Relaxed structures from a DFT study of the CsCl-type NiAl(110) / 4 atomic planes of hcp Ru(0001) / CsCl-type NiAl(110) junction

They can include metastable forms and reference structures, such as a clean host or a free molecule. Learned potentials proposed many of the starting structures, and made any amorphous part.

The stack (70 Al, 70 Ni and 52 Ru atoms), relaxed in r2SCAN under constraints:
192
Lattice="7.0614 0 0 -2.4106 11.5516 0 0 0 40" pbc="T T F"
Ni 3.531 0 6.5
Al 5.88 0.825 6.5
Ni 1.169 1.65 6.5
Al 3.519 2.475 6.5
Ni 5.868 3.3 6.5
Al 1.157 4.126 6.5
Ni 3.506 4.951 6.5
Al -1.205 5.776 6.5
Ni 1.144 6.601 6.5
Al 3.494 7.426 6.5
Ni -1.217 8.251 6.5
Al 1.132 9.076 6.5
Ni 3.482 9.901 6.5
Al -1.23 10.727 6.5
Ni 0 0 8.52
Al 2.35 0.825 8.52
Ni 4.7 1.65 8.52
Al -0.012 2.475 8.52
Ni 2.338 3.3 8.52
Al 4.687 4.126 8.52
Ni -0.024 4.951 8.52
Al 2.325 5.776 8.52
Ni 4.675 6.601 8.52
Al -0.036 7.426 8.52
Ni 2.313 8.251 8.52
Al 4.663 9.076 8.52
Ni -0.049 9.901 8.52
Al 2.301 10.727 8.52
Al 5.878 0.817 10.539
Ni 1.166 1.646 10.53
Al 3.518 2.467 10.523
Ni 5.863 3.301 10.523
Al 1.152 4.127 10.519
Ni 3.502 4.95 10.522
Al 5.851 5.785 10.525
Ni 1.144 6.604 10.529
Al 3.498 7.431 10.543
Ni -1.211 8.259 10.539
Ni 3.485 9.899 10.545
Ni 1.118 11.541 10.539
Al 1.139 9.076 10.557
Al -1.23 10.724 10.556
Ni 4.679 1.637 12.544
Al -0.032 2.477 12.532
Ni 2.329 3.293 12.508
Al 4.679 4.129 12.529
Ni -0.03 4.964 12.513
Al 2.337 5.777 12.538
Al 2.328 0.825 12.557
Ni 4.693 6.616 12.556
Al -0.01 7.426 12.564
Ni 2.347 8.252 12.598
Al 4.684 9.076 12.59
Ni -0.038 9.9 12.61
Al 2.297 10.725 12.587
Ni 4.629 11.55 12.591
Ni 3.496 0.057 14.543
Ni 1.149 1.725 14.521
Ni 5.872 3.347 14.504
Al 1.142 4.123 14.533
Ni 3.476 4.908 14.517
Ni 1.166 6.528 14.541
Al 5.852 0.883 14.609
Al 3.513 2.507 14.561
Al 5.849 5.746 14.581
Al 3.535 7.378 14.629
Ni -1.161 8.199 14.56
Al 1.175 9.051 14.63
Ni 3.496 9.91 14.56
Al -1.237 10.752 14.619
Ru 4.178 1.413 16.75
Ru -0.352 2.351 16.716
Ru 2.174 3.226 16.678
Ru 4.688 4.141 16.71
Ru 0.14 5.053 16.688
Ru 2.649 5.936 16.733
Ru 1.64 0.591 16.754
Ru 5.17 6.863 16.756
Ru 0.619 7.698 16.766
Ru 3.152 8.634 16.804
Ru -1.368 9.452 16.805
Ru 1.185 10.39 16.803
Ru 3.745 11.206 16.808
Ru 2.619 1.762 18.844
Ru 5.158 2.665 18.825
Ru 0.618 3.541 18.809
Ru 3.151 4.443 18.818
Ru 5.668 5.316 18.818
Ru 0.09 0.879 18.862
Ru 1.136 6.215 18.853
Ru 3.653 7.09 18.861
Ru -0.87 7.985 18.903
Ru 1.648 8.859 18.894
Ru 4.192 9.748 18.92
Ru -0.34 10.639 18.89
Ru 2.203 11.526 18.892
Ru 4.114 1.477 20.947
Ru -0.406 2.363 20.947
Ru 2.125 3.256 20.916
Ru 4.669 4.145 20.939
Ru 0.127 5.02 20.927
Ru 1.575 0.572 20.977
Ru 2.665 5.914 20.97
Ru 5.182 6.79 20.977
Ru 0.651 7.687 21.014
Ru 3.168 8.562 21.015
Ru -1.361 9.463 21.027
Ru 1.16 10.338 21.013
Ru 3.698 11.241 20.995
Ru 2.569 1.8 23.031
Ru 5.127 2.616 23.036
Ru 0.619 3.554 23.027
Ru 3.165 4.372 23.028
Ru 4.55 0.038 23.093
Ru 0.025 0.864 23.086
Ru 5.7 5.308 23.065
Ru 1.151 6.14 23.073
Ru 3.673 7.069 23.099
Ru -0.88 7.946 23.141
Ru 1.634 8.86 23.124
Ru -0.391 10.653 23.121
Ru 4.146 9.772 23.16
Al 2.913 0.583 25.229
Al 0.536 2.259 25.217
Al 5.184 3.962 25.206
Al 2.817 5.639 25.203
Al 0.502 7.274 25.247
Ni 5.271 1.405 25.294
Ni 2.865 3.101 25.276
Ni 0.456 4.812 25.274
Ni 5.183 6.488 25.292
Ni 2.877 8.116 25.315
Al -1.847 8.896 25.3
Ni 0.485 9.677 25.331
Al 2.842 10.514 25.28
Ni -1.859 11.291 25.316
Ni 1.729 1.469 27.248
Ni 6.397 3.118 27.225
Al 1.674 3.943 27.243
Ni 4.009 4.768 27.234
Al 6.44 0.642 27.281
Al 4.061 2.293 27.25
Al -0.696 5.592 27.268
Ni 1.661 6.404 27.273
Al 4.018 7.242 27.295
Ni -0.677 8.052 27.318
Al 1.676 8.89 27.306
Ni 4.027 9.724 27.328
Al -0.674 10.541 27.304
Ni 1.676 11.382 27.296
Al 2.891 0.654 29.298
Ni 5.241 1.481 29.296
Al 0.528 2.299 29.28
Ni 2.874 3.125 29.29
Al 5.221 3.947 29.278
Ni 0.509 4.764 29.296
Al 2.86 5.592 29.291
Ni 5.214 6.418 29.305
Al 0.507 7.238 29.308
Ni 2.857 8.073 29.313
Al -1.854 8.895 29.316
Ni 0.496 9.722 29.313
Al 2.841 10.555 29.313
Ni -1.868 11.375 29.306
Al 6.421 0.648 31.315
Ni 1.71 1.473 31.315
Al 4.059 2.298 31.315
Ni -0.652 3.123 31.315
Al 1.697 3.948 31.315
Ni 4.047 4.773 31.315
Al -0.664 5.599 31.315
Ni 1.685 6.424 31.315
Al 4.035 7.249 31.315
Ni -0.677 8.074 31.315
Al 1.673 8.899 31.315
Ni 4.023 9.724 31.315
Al -0.689 10.549 31.315
Ni 1.661 11.374 31.315
Al 2.891 0.648 33.335
Ni 5.24 1.473 33.335
Al 0.529 2.298 33.335
Ni 2.878 3.123 33.335
Al 5.228 3.948 33.335
Ni 0.516 4.773 33.335
Al 2.866 5.599 33.335
Ni 5.216 6.424 33.335
Al 0.504 7.249 33.335
Ni 2.854 8.074 33.335
Al -1.858 8.899 33.335
Ni 0.492 9.724 33.335
Al 2.842 10.549 33.335
Ni -1.87 11.374 33.335

The stack (70 Al, 70 Ni and 52 Ru atoms), relaxed in r2SCAN under constraints:
192
Lattice="7.0614 0 0 -2.4106 11.5516 0 0 0 40" pbc="T T F"
Ni 3.531 0 6.5
Al 5.88 0.825 6.5
Ni 1.169 1.65 6.5
Al 3.519 2.475 6.5
Ni 5.868 3.3 6.5
Al 1.157 4.126 6.5
Ni 3.506 4.951 6.5
Al -1.205 5.776 6.5
Ni 1.144 6.601 6.5
Al 3.494 7.426 6.5
Ni -1.217 8.251 6.5
Al 1.132 9.076 6.5
Ni 3.482 9.901 6.5
Al -1.23 10.727 6.5
Ni 0 0 8.52
Al 2.35 0.825 8.52
Ni 4.7 1.65 8.52
Al -0.012 2.475 8.52
Ni 2.338 3.3 8.52
Al 4.687 4.126 8.52
Ni -0.024 4.951 8.52
Al 2.325 5.776 8.52
Ni 4.675 6.601 8.52
Al -0.036 7.426 8.52
Ni 2.313 8.251 8.52
Al 4.663 9.076 8.52
Ni -0.049 9.901 8.52
Al 2.301 10.727 8.52
Ni 3.533 -0.001 10.544
Ni 1.167 1.643 10.539
Al 3.518 2.471 10.538
Ni 5.867 3.3 10.53
Al 1.159 4.121 10.522
Ni 3.505 4.954 10.524
Al -1.206 5.78 10.519
Ni 1.145 6.603 10.523
Al 3.493 7.437 10.527
Ni -1.214 8.257 10.529
Al 1.138 9.084 10.544
Ni 3.489 9.912 10.538
Al 5.879 0.825 10.554
Al -1.223 10.729 10.556
Ni 2.322 3.294 12.541
Al 4.674 4.134 12.534
Ni -0.024 4.95 12.508
Al 2.328 5.783 12.531
Ni 4.681 6.621 12.515
Al -0.016 7.431 12.538
Ni 0.008 0.007 12.608
Al 2.344 0.832 12.584
Ni 4.678 1.655 12.587
Al -0.033 2.483 12.555
Ni 2.34 8.271 12.559
Al 4.694 9.083 12.564
Ni -0.013 9.908 12.599
Al 2.321 10.733 12.589
Ni 1.134 1.723 14.543
Ni 5.855 3.385 14.526
Ni 3.52 4.996 14.513
Al 5.855 5.778 14.536
Ni 1.132 6.555 14.519
Ni -1.185 8.182 14.534
Ni 3.538 0.026 14.556
Al 5.868 0.868 14.617
Al 3.493 2.541 14.609
Al 1.158 4.161 14.562
Al 3.502 7.397 14.581
Al 1.177 9.03 14.625
Ni 3.535 9.862 14.553
Al -1.192 10.714 14.625
Ru 4.384 4.011 16.73
Ru -0.155 4.891 16.686
Ru 2.357 5.799 16.722
Ru 4.875 6.714 16.693
Ru 0.325 7.591 16.732
Ru 1.296 0.509 16.793
Ru 3.846 1.322 16.805
Ru 6.389 2.257 16.756
Ru 1.855 3.083 16.754
Ru 2.851 8.525 16.75
Ru -1.692 9.356 16.757
Ru 0.847 10.3 16.792
Ru 3.394 11.117 16.798
Ru 5.354 5.199 18.829
Ru 0.819 6.096 18.837
Ru 3.338 6.971 18.82
Ru -1.188 7.869 18.85
Ru 1.331 8.748 18.842
Ru 6.831 0.761 18.878
Ru 2.312 1.65 18.895
Ru 4.842 2.543 18.875
Ru 0.306 3.427 18.864
Ru 2.833 4.321 18.851
Ru 3.881 9.648 18.882
Ru -0.66 10.528 18.868
Ru 1.892 11.423 18.902
Ru 4.848 6.682 20.935
Ru 2.86 8.46 20.936
Ru 1.284 0.461 20.992
Ru 3.816 1.359 21.016
Ru 6.336 2.235 20.997
Ru 1.799 3.13 20.997
Ru 4.321 4.011 20.976
Ru -0.212 4.903 20.961
Ru 2.318 5.789 20.957
Ru 0.334 7.573 20.959
Ru -1.649 9.356 20.974
Ru 0.87 10.235 20.964
Ru 3.416 11.135 21.001
Ru 3.322 7.001 23.025
Ru -1.185 7.815 23.037
Ru 1.367 8.761 23.05
Ru 6.826 0.741 23.108
Ru 4.791 2.539 23.113
Ru 0.246 3.454 23.132
Ru 2.771 4.317 23.099
Ru 5.304 5.247 23.062
Ru 0.775 6.065 23.068
Ru 3.905 9.58 23.053
Ru -0.624 10.522 23.088
Ru 1.89 11.364 23.102
Ru 2.274 1.631 23.153
Al 3.558 5.752 25.22
Al 1.164 7.44 25.218
Al -1.242 9.145 25.207
Al 3.469 10.813 25.219
Ni 1.187 0.109 25.306
Al 3.553 0.885 25.272
Ni 5.913 1.712 25.321
Al 1.19 2.505 25.299
Ni 3.528 3.276 25.319
Al 5.896 4.12 25.257
Ni 1.204 4.907 25.305
Ni -1.154 6.58 25.288
Ni 3.489 8.288 25.277
Ni 1.101 9.996 25.288
Ni 2.364 6.635 27.239
Al 4.695 7.461 27.245
Ni -0.034 8.287 27.227
Ni 4.649 9.933 27.245
Ni 4.714 0.018 27.292
Al 0.007 0.861 27.301
Ni 2.369 1.677 27.327
Al 4.725 2.509 27.304
Ni 0.013 3.347 27.321
Al 2.378 4.159 27.297
Ni 4.73 4.995 27.279
Al 0.017 5.81 27.271
Al 2.31 9.11 27.252
Al -0.056 10.762 27.281
Ni 1.202 0.038 29.309
Al 3.555 0.856 29.312
Ni 5.903 1.69 29.313
Al 1.191 2.516 29.317
Ni 3.542 3.339 29.31
Al 5.889 4.173 29.31
Ni 1.181 4.995 29.303
Al 3.531 5.821 29.292
Ni -1.182 6.65 29.294
Al 1.166 7.467 29.279
Ni 3.512 8.29 29.292
Al -1.203 9.114 29.281
Ni 1.148 9.932 29.3
Al 3.501 10.759 29.297
Ni 4.734 0.042 31.316
Al 0.023 0.867 31.316
Ni 2.372 1.692 31.316
Al 4.722 2.517 31.316
Ni 0.01 3.342 31.316
Al 2.36 4.168 31.316
Ni 4.71 4.993 31.316
Al -0.002 5.818 31.316
Ni 2.348 6.643 31.316
Al 4.698 7.468 31.316
Ni -0.014 8.293 31.316
Al 2.336 9.118 31.316
Ni 4.686 9.943 31.316
Al -0.026 10.768 31.316
Ni 1.204 0.042 33.335
Al 3.553 0.867 33.335
Ni 5.903 1.692 33.335
Al 1.191 2.517 33.335
Ni 3.541 3.342 33.335
Al 5.891 4.168 33.335
Ni 1.179 4.993 33.335
Al 3.529 5.818 33.335
Ni -1.183 6.643 33.335
Al 1.167 7.468 33.335
Ni 3.517 8.293 33.335
Al -1.195 9.118 33.335
Ni 1.155 9.943 33.335
Al 3.505 10.768 33.335

The stack (70 Al, 70 Ni and 52 Ru atoms), relaxed in r2SCAN under constraints:
192
Lattice="7.0614 0 0 -2.4106 11.5516 0 0 0 40" pbc="T T F"
Ni 3.531 0 6.5
Al 5.88 0.825 6.5
Ni 1.169 1.65 6.5
Al 3.519 2.475 6.5
Ni 5.868 3.3 6.5
Al 1.157 4.126 6.5
Ni 3.506 4.951 6.5
Al -1.205 5.776 6.5
Ni 1.144 6.601 6.5
Al 3.494 7.426 6.5
Ni -1.217 8.251 6.5
Al 1.132 9.076 6.5
Ni 3.482 9.901 6.5
Al -1.23 10.727 6.5
Ni 0 0 8.52
Al 2.35 0.825 8.52
Ni 4.7 1.65 8.52
Al -0.012 2.475 8.52
Ni 2.338 3.3 8.52
Al 4.687 4.126 8.52
Ni -0.024 4.951 8.52
Al 2.325 5.776 8.52
Ni 4.675 6.601 8.52
Al -0.036 7.426 8.52
Ni 2.313 8.251 8.52
Al 4.663 9.076 8.52
Ni -0.049 9.901 8.52
Al 2.301 10.727 8.52
Al 5.879 0.814 10.529
Ni 1.167 1.648 10.523
Al 3.518 2.469 10.519
Ni 5.868 3.298 10.522
Al 1.154 4.129 10.521
Ni 3.508 4.95 10.528
Al -1.205 5.781 10.534
Ni 1.148 6.608 10.536
Ni -1.218 8.254 10.543
Ni 3.475 9.892 10.54
Al -1.237 10.72 10.547
Ni 1.115 11.544 10.531
Al 3.497 7.426 10.552
Al 1.128 9.074 10.557
Al 2.322 0.819 12.542
Ni 4.686 1.627 12.522
Al -0.021 2.467 12.53
Ni 2.333 3.296 12.507
Al 4.696 4.116 12.532
Ni -0.014 4.956 12.533
Al 2.345 5.766 12.549
Ni 4.699 6.596 12.581
Al -0.026 7.417 12.577
Ni 2.314 8.242 12.608
Al 4.648 9.068 12.59
Ni -0.082 9.894 12.603
Al 2.269 10.719 12.57
Ni 4.617 11.532 12.567
Ni 3.484 0.067 14.538
Ni 1.168 1.704 14.522
Al 3.514 2.477 14.544
Ni 5.856 3.267 14.511
Ni 3.509 4.865 14.522
Ni 1.178 6.52 14.538
Al 5.859 0.855 14.59
Al 1.15 4.095 14.557
Al -1.184 5.709 14.605
Al 3.516 7.371 14.619
Ni -1.212 8.21 14.551
Al 1.104 9.077 14.619
Ni 3.433 9.927 14.555
Al -1.281 10.767 14.623
Ru 1.916 0.631 16.733
Ru 4.433 1.504 16.708
Ru -0.115 2.415 16.718
Ru 2.402 3.329 16.689
Ru 4.916 4.207 16.722
Ru 0.385 5.144 16.742
Ru 2.908 5.969 16.747
Ru 5.446 6.908 16.796
Ru 0.932 7.72 16.784
Ru 3.482 8.662 16.805
Ru -1.024 9.478 16.794
Ru 1.518 10.422 16.763
Ru 4.044 11.251 16.76
Ru 5.959 1.249 18.829
Ru 1.424 2.132 18.837
Ru 3.945 3.024 18.834
Ru -0.593 3.902 18.842
Ru -1.51 11.023 18.849
Ru 3.431 0.359 18.854
Ru 1.929 4.798 18.865
Ru 4.455 5.674 18.865
Ru -0.077 6.576 18.891
Ru 2.459 7.454 18.875
Ru 4.995 8.356 18.899
Ru 0.478 9.241 18.868
Ru 3.011 10.133 18.886
Ru 1.911 0.648 20.936
Ru -0.078 2.428 20.944
Ru 1.484 10.422 20.949
Ru 4.447 1.55 20.961
Ru 2.452 3.329 20.97
Ru 4.977 4.206 20.97
Ru 0.438 5.102 20.993
Ru 2.961 5.979 21.002
Ru 5.482 6.872 20.998
Ru 0.947 7.754 21.006
Ru 3.475 8.645 20.981
Ru -1.055 9.532 20.986
Ru 4.018 11.314 20.967
Ru 3.425 0.342 23.03
Ru 1.461 2.095 23.039
Ru -1.541 11.077 23.042
Ru 5.975 1.284 23.052
Ru 3.998 3.034 23.088
Ru -0.54 3.86 23.094
Ru 1.991 4.797 23.113
Ru 4.504 5.675 23.147
Ru -0.04 6.589 23.117
Ru 2.473 7.501 23.127
Ru 4.99 8.372 23.102
Ru 0.452 9.305 23.075
Ru 2.978 10.133 23.072
Al 3.386 1.632 25.216
Al 1.026 3.293 25.231
Al 1.044 8.148 25.245
Al -1.288 9.788 25.213
Al 3.388 11.479 25.216
Ni 1.052 0.793 25.284
Ni 5.724 2.484 25.297
Ni 3.395 4.138 25.313
Al 5.753 4.908 25.279
Ni 1.048 5.735 25.325
Al 3.389 6.526 25.291
Ni -1.326 7.299 25.313
Ni 3.419 8.936 25.297
Ni 1.059 10.628 25.28
Ni 4.588 0.761 27.227
Ni 4.574 10.66 27.233
Al -0.156 11.487 27.245
Al -0.133 1.586 27.258
Ni 2.204 2.407 27.255
Al 4.558 3.237 27.287
Ni -0.144 4.047 27.303
Al 2.207 4.887 27.304
Ni 4.57 5.707 27.328
Al -0.137 6.536 27.305
Ni 2.217 7.376 27.313
Al 4.581 8.184 27.293
Ni -0.125 9.022 27.268
Al 2.223 9.836 27.265
Ni 1.06 0.749 29.293
Al 3.407 1.577 29.283
Ni 5.756 2.395 29.3
Al 1.047 3.222 29.301
Ni 3.395 4.053 29.308
Al 5.749 4.874 29.315
Ni 1.035 5.706 29.313
Al 3.385 6.534 29.316
Ni -1.325 7.355 29.313
Al 1.025 8.189 29.306
Ni 3.378 9.011 29.305
Al -1.332 9.835 29.289
Ni 1.017 10.662 29.296
Al 3.365 11.481 29.278
Ni 4.59 0.752 31.316
Al -0.121 1.577 31.316
Ni 2.229 2.403 31.316
Al 4.578 3.228 31.316
Ni -0.133 4.053 31.316
Al 2.216 4.878 31.316
Ni 4.566 5.703 31.316
Al -0.146 6.528 31.316
Ni 2.204 7.353 31.316
Al 4.554 8.178 31.316
Ni -0.158 9.003 31.316
Al 2.192 9.829 31.316
Ni 4.542 10.654 31.316
Al -0.17 11.479 31.316
Ni 1.06 0.752 33.336
Al 3.409 1.577 33.336
Ni 5.759 2.403 33.336
Al 1.048 3.228 33.336
Ni 3.397 4.053 33.336
Al 5.747 4.878 33.336
Ni 1.035 5.703 33.336
Al 3.385 6.528 33.336
Ni -1.327 7.353 33.336
Al 1.023 8.178 33.336
Ni 3.373 9.003 33.336
Al -1.339 9.829 33.336
Ni 1.011 10.654 33.336
Al 3.361 11.479 33.336

One of the parted halves (35 Al, 35 Ni and 52 Ru atoms), relaxed in r2SCAN with the first 28 atoms held:
122
Lattice="7.0614 0 0 -2.4106 11.5516 0 0 0 40" pbc="T T F"
Ni 3.531 0 6.5
Al 5.88 0.825 6.5
Ni 1.169 1.65 6.5
Al 3.519 2.475 6.5
Ni 5.868 3.3 6.5
Al 1.157 4.126 6.5
Ni 3.506 4.951 6.5
Al -1.205 5.776 6.5
Ni 1.144 6.601 6.5
Al 3.494 7.426 6.5
Ni -1.217 8.251 6.5
Al 1.132 9.076 6.5
Ni 3.482 9.901 6.5
Al -1.23 10.727 6.5
Ni 0 0 8.52
Al 2.35 0.825 8.52
Ni 4.7 1.65 8.52
Al -0.012 2.475 8.52
Ni 2.338 3.3 8.52
Al 4.687 4.126 8.52
Ni -0.024 4.951 8.52
Al 2.325 5.776 8.52
Ni 4.675 6.601 8.52
Al -0.036 7.426 8.52
Ni 2.313 8.251 8.52
Al 4.663 9.076 8.52
Ni -0.049 9.901 8.52
Al 2.301 10.727 8.52
Al 5.877 0.818 10.544
Ni 1.165 1.645 10.532
Al 3.519 2.466 10.526
Ni 5.865 3.301 10.526
Al 1.154 4.124 10.519
Ni 3.504 4.95 10.523
Al 5.851 5.784 10.524
Ni 1.143 6.602 10.528
Al 3.496 7.432 10.54
Ni -1.213 8.26 10.535
Ni 3.485 9.901 10.542
Ni 1.116 11.54 10.54
Al 1.137 9.076 10.555
Al -1.232 10.725 10.557
Al -0.034 2.479 12.539
Ni 2.331 3.288 12.513
Al 4.679 4.128 12.532
Ni -0.028 4.961 12.511
Al 2.335 5.776 12.534
Ni 4.688 6.618 12.547
Ni 7.04 0.001 12.598
Al 2.328 0.825 12.562
Ni 4.676 1.639 12.555
Al -0.013 7.426 12.558
Ni 2.343 8.253 12.594
Al 4.681 9.078 12.584
Ni -0.036 9.9 12.611
Al 2.299 10.726 12.588
Ni 3.501 0.053 14.545
Ni 1.148 1.728 14.527
Ni 5.878 3.367 14.515
Al 1.151 4.13 14.54
Ni 3.486 4.926 14.516
Ni 1.158 6.524 14.531
Ni -1.175 8.193 14.548
Al 5.852 0.886 14.617
Al 3.513 2.518 14.579
Al 5.848 5.756 14.573
Al 3.523 7.376 14.624
Al 1.171 9.037 14.634
Ni 3.496 9.9 14.558
Al -1.233 10.743 14.622
Ru -0.423 2.328 16.726
Ru 2.103 3.189 16.703
Ru 4.619 4.109 16.717
Ru 0.071 5.014 16.689
Ru 2.58 5.903 16.732
Ru 5.101 6.831 16.746
Ru 1.57 0.575 16.762
Ru 4.105 1.389 16.769
Ru 0.551 7.667 16.757
Ru 3.084 8.61 16.792
Ru -1.44 9.424 16.794
Ru 1.114 10.373 16.8
Ru 3.673 11.183 16.81
Ru 5.093 2.636 18.838
Ru 0.557 3.515 18.829
Ru 3.081 4.41 18.83
Ru 5.601 5.286 18.824
Ru 3.584 7.059 18.849
Ru 0.029 0.853 18.86
Ru 2.562 1.738 18.859
Ru 1.065 6.181 18.853
Ru -0.939 7.952 18.889
Ru 1.581 8.832 18.874
Ru 4.13 9.723 18.908
Ru -0.403 10.614 18.874
Ru 2.146 11.502 18.892
Ru 1.532 0.554 20.996
Ru 4.065 1.444 20.99
Ru -0.467 2.335 20.977
Ru 2.062 3.219 20.976
Ru 4.589 4.11 20.971
Ru 0.055 4.99 20.977
Ru 2.583 5.88 20.984
Ru 5.11 6.764 20.995
Ru 0.58 7.655 21.004
Ru 3.108 8.543 21.012
Ru -1.414 9.435 21.014
Ru 1.114 10.324 21.012
Ru 3.653 11.217 21.008
Ru 2.537 1.739 23.049
Ru 5.074 2.636 23.039
Ru 0.538 3.51 23.041
Ru 3.071 4.405 23.038
Ru 5.595 5.283 23.044
Ru 1.063 6.174 23.048
Ru 0.009 0.86 23.052
Ru 3.587 7.059 23.055
Ru -0.941 7.95 23.061
Ru 1.587 8.842 23.065
Ru 4.12 9.732 23.068
Ru -0.409 10.627 23.064
Ru 2.122 11.514 23.061

One of the parted halves (35 Al and 35 Ni atoms), relaxed in r2SCAN with the first 28 atoms held:
70
Lattice="7.0614 0 0 -2.4106 11.5516 0 0 0 40" pbc="T T F"
Al 6.421 0.648 31.315
Ni 1.71 1.473 31.315
Al 4.059 2.298 31.315
Ni -0.652 3.123 31.315
Al 1.697 3.948 31.315
Ni 4.047 4.773 31.315
Al -0.664 5.599 31.315
Ni 1.685 6.424 31.315
Al 4.035 7.249 31.315
Ni -0.677 8.074 31.315
Al 1.673 8.899 31.315
Ni 4.023 9.724 31.315
Al -0.689 10.549 31.315
Ni 1.661 11.374 31.315
Al 2.891 0.648 33.335
Ni 5.24 1.473 33.335
Al 0.529 2.298 33.335
Ni 2.878 3.123 33.335
Al 5.228 3.948 33.335
Ni 0.516 4.773 33.335
Al 2.866 5.599 33.335
Ni 5.216 6.424 33.335
Al 0.504 7.249 33.335
Ni 2.854 8.074 33.335
Al -1.858 8.899 33.335
Ni 0.492 9.724 33.335
Al 2.842 10.549 33.335
Ni -1.87 11.374 33.335
Al 2.89 0.646 25.192
Al 0.527 2.298 25.196
Al 5.227 3.947 25.191
Al 2.865 5.597 25.195
Al 0.503 7.247 25.194
Al 5.2 8.899 25.195
Al 2.841 10.548 25.194
Ni 5.238 1.472 25.368
Ni 2.878 3.122 25.366
Ni 0.515 4.773 25.368
Ni 5.216 6.421 25.366
Ni 2.849 8.073 25.368
Ni 0.491 9.722 25.368
Ni -1.869 11.374 25.368
Al 6.421 0.648 27.271
Ni 1.711 1.471 27.309
Al 4.059 2.298 27.271
Ni 6.407 3.123 27.307
Al 1.697 3.947 27.271
Ni 4.046 4.774 27.309
Al -0.666 5.598 27.272
Ni 1.686 6.423 27.308
Al 4.035 7.25 27.27
Ni -0.675 8.072 27.307
Al 1.673 8.899 27.272
Ni 4.021 9.725 27.31
Al -0.69 10.548 27.272
Ni 1.659 11.374 27.307
Al 2.89 0.647 29.306
Ni 5.24 1.473 29.295
Al 0.528 2.299 29.305
Ni 2.878 3.121 29.294
Al 5.228 3.948 29.305
Ni 0.517 4.775 29.293
Al 2.866 5.597 29.305
Ni 5.214 6.424 29.294
Al 0.504 7.249 29.305
Ni 2.856 8.072 29.296
Al -1.857 8.899 29.305
Ni 0.493 9.722 29.292
Al 2.841 10.549 29.306
Ni -1.872 11.376 29.294
